Relaxed structures: Ba2Pt2In

Films of Ba2Pt2In with (010) faces were cut to different thicknesses. Each has the bulk's composition, and bare surfaces. Indices refer to the conventional cell of the ordered crystal (C2/c). The in-plane lattice was held at the bulk's, and all atoms relaxed.

The (010) surface of Ba2Pt2In (C2/c), 6.2 Å film, relaxed in r2SCAN:
20
Lattice="8.4866 -0.0146 0 -2.3524 10.3197 0 0 0 17.8642" pbc="T T F"
Ba 2.163 3.264 6.415
Ba -0.272 7.048 6.415
In 2.122 -0.004 6.935
Pt -0.113 1.288 7.217
Pt 2.004 9.025 7.217
Ba 6.367 3.505 7.839
Ba 4.01 6.793 7.839
In 6.365 -0.011 8.474
Pt 3.975 1.367 8.506
Pt 6.403 8.931 8.506
Pt 3.336 3.778 9.358
In 0.945 5.156 9.39
Pt -1.445 6.534 9.358
Ba 0.943 1.641 10.025
Ba 0.948 8.672 10.025
Pt 7.423 3.857 10.647
Pt 2.954 6.44 10.647
In 5.189 5.149 10.929
Ba 5.148 1.881 11.45
Ba 5.23 8.417 11.45

The (010) surface of Ba2Pt2In (C2/c), 6.2 Å film, relaxed in PBEsol:
20
Lattice="8.4407 0 0 -2.3223 10.1114 0 0 0 17.8642" pbc="T T F"
Ba 2.167 3.255 6.489
Ba -0.269 6.857 6.489
In 2.11 0 6.867
Pt -0.089 1.308 7.24
Pt 1.987 8.803 7.24
Ba 6.32 3.465 7.869
Ba 4.019 6.647 7.869
In 6.331 0 8.432
Pt 3.949 1.34 8.467
Pt 6.39 8.772 8.467
Pt 3.331 3.716 9.397
In 0.949 5.056 9.432
Pt -1.433 6.395 9.397
Ba 0.959 1.591 9.996
Ba 0.939 8.52 9.996
Pt 7.369 3.747 10.624
Pt 2.97 6.364 10.624
In 5.169 5.056 10.997
Ba 5.112 1.801 11.375
Ba 5.227 8.31 11.375

The (010) surface of Ba2Pt2In (C2/c), 12.4 Å film, relaxed in r2SCAN:
40
Lattice="8.4866 -0.0146 0 -2.3524 10.3197 0 0 0 24.0734" pbc="T T F"
Ba 2.277 3.366 6.366
Ba -0.386 6.947 6.366
In 2.122 -0.004 6.671
Pt -0.082 1.413 6.881
Pt 1.973 8.9 6.881
In 6.365 -0.011 7.924
Ba 6.443 3.575 8.061
Ba 3.935 6.723 8.061
Pt 3.97 1.499 8.292
Pt 6.407 8.799 8.292
Pt 3.34 3.802 9.523
Pt -1.449 6.51 9.523
In 0.945 5.156 9.573
Ba 0.914 1.523 9.693
Ba 0.977 8.79 9.693
In 5.189 5.149 11.108
Pt 7.614 3.719 11.252
Pt 2.764 6.578 11.252
Ba 5.149 1.501 11.361
Ba 5.228 8.797 11.361
Ba 2.161 3.644 12.713
Ba -0.27 6.668 12.713
Pt -0.303 1.426 12.821
Pt 2.194 8.887 12.821
In 2.122 -0.004 12.966
Ba 6.396 3.622 14.38
Ba 3.981 6.675 14.38
In 6.365 -0.011 14.501
Pt 3.971 1.343 14.55
Pt 6.407 8.955 14.55
Pt 3.34 3.647 15.781
Pt -1.449 6.666 15.781
Ba 0.868 1.57 16.012
Ba 1.023 8.742 16.012
In 0.945 5.156 16.149
Pt 7.392 3.733 17.192
Pt 2.985 6.565 17.192
In 5.189 5.149 17.403
Ba 5.034 1.78 17.708
Ba 5.344 8.518 17.708

The (010) surface of Ba2Pt2In (C2/c), 12.4 Å film, relaxed in PBEsol:
40
Lattice="8.4407 0 0 -2.3223 10.1114 0 0 0 24.0734" pbc="T T F"
Ba 2.259 3.339 6.482
Ba -0.36 6.772 6.482
In 2.11 0 6.715
Pt -0.074 1.41 6.978
Pt 1.972 8.701 6.978
In 6.331 0 7.99
Ba 6.397 3.521 8.133
Ba 3.942 6.591 8.133
Pt 3.952 1.453 8.326
Pt 6.387 8.658 8.326
Pt 3.324 3.73 9.567
In 0.949 5.056 9.598
Pt -1.426 6.381 9.567
Ba 0.925 1.486 9.739
Ba 0.973 8.625 9.739
In 5.169 5.056 11.136
Pt 7.573 3.66 11.264
Pt 2.765 6.452 11.264
Ba 5.13 1.477 11.366
Ba 5.209 8.635 11.366
Ba 2.15 3.579 12.708
Ba -0.252 6.533 12.708
Pt -0.294 1.396 12.809
Pt 2.192 8.715 12.809
In 2.11 0 12.937
Ba 6.355 3.57 14.334
Ba 3.984 6.542 14.334
In 6.331 0 14.476
Pt 3.956 1.326 14.506
Pt 6.383 8.786 14.506
Pt 3.327 3.603 15.748
Pt -1.429 6.509 15.748
Ba 0.883 1.535 15.94
Ba 1.016 8.576 15.94
In 0.949 5.056 16.083
Pt 7.353 3.645 17.095
Pt 2.986 6.466 17.095
In 5.169 5.056 17.358
Ba 5.021 1.716 17.592
Ba 5.318 8.395 17.592
